Relaxed point defects in Hf2BN (Cmcm)

Each is one defect in a periodic cell, named by the atoms that it adds and removes. Nearby atoms may have rearranged, and its site needn't be the most stable one. Unless it was free, the lattice is the bulk crystal's, which may come from another functional.

I in place of one N atom (B18Hf36IN17), relaxed in r2SCAN:
72
Lattice="0 0 9.539 5.0027 -9.2581 0 20.0108 -18.5162 0" pbc="T T T"
N 21.682 -24.23 0.795
Hf 21.718 -22.036 0.795
B 18.311 -19.047 0.795
Hf 16.679 -17.19 0.795
N 13.337 -14.972 0.795
Hf 13.301 -12.778 0.795
Hf 10.005 -12.297 0.795
B 6.702 -9.789 0.795
B 10.005 -9.752 0.795
Hf 5.003 -8.178 0.795
Hf 8.335 -7.932 0.795
I 5.003 -5.626 0.795
N 20.011 -22.048 2.385
Hf 20.011 -19.871 2.398
Hf 16.68 -19.826 2.401
B 15.008 -18.036 2.389
B 18.326 -18.035 2.405
Hf 15.008 -14.961 2.364
N 11.702 -12.807 2.406
Hf 8.333 -10.568 2.401
B 6.687 -8.777 2.405
N 3.306 -3.549 2.406
Hf 23.106 -24.285 2.588
Hf 11.913 -15.027 2.588
Hf 10.005 -12.817 3.948
Hf 21.676 -22.032 3.987
B 18.338 -18.997 3.985
Hf 16.651 -17.204 4.003
Hf 13.343 -12.774 3.987
B 6.676 -9.739 3.985
B 10.005 -9.742 3.986
Hf 5.003 -7.932 3.974
Hf 8.363 -7.946 4.003
N 5.003 -5.729 3.952
N 21.578 -24.236 4.051
N 13.441 -14.978 4.051
N 20.011 -22.027 5.564
Hf 16.667 -19.867 5.564
Hf 20.011 -19.84 5.564
B 15.008 -18.102 5.564
B 18.337 -18.061 5.564
Hf 11.661 -14.97 5.564
Hf 15.008 -14.911 5.564
N 11.671 -12.8 5.564
Hf 8.347 -10.609 5.564
B 6.676 -8.803 5.564
Hf 3.347 -5.712 5.564
N 3.337 -3.542 5.564
N 21.578 -24.236 7.078
Hf 21.676 -22.032 7.142
B 18.338 -18.997 7.144
Hf 16.651 -17.204 7.126
N 13.441 -14.978 7.078
Hf 13.343 -12.774 7.142
B 6.676 -9.739 7.144
B 10.005 -9.742 7.143
Hf 8.363 -7.946 7.126
Hf 10.005 -12.817 7.181
Hf 5.003 -7.932 7.155
N 5.003 -5.729 7.177
Hf 23.106 -24.285 8.541
Hf 11.913 -15.027 8.541
N 20.011 -22.048 8.743
Hf 20.011 -19.871 8.731
Hf 16.68 -19.826 8.727
B 15.008 -18.036 8.74
B 18.326 -18.035 8.723
N 11.702 -12.807 8.723
Hf 8.333 -10.568 8.727
B 6.687 -8.777 8.723
N 3.306 -3.549 8.723
Hf 15.008 -14.961 8.765
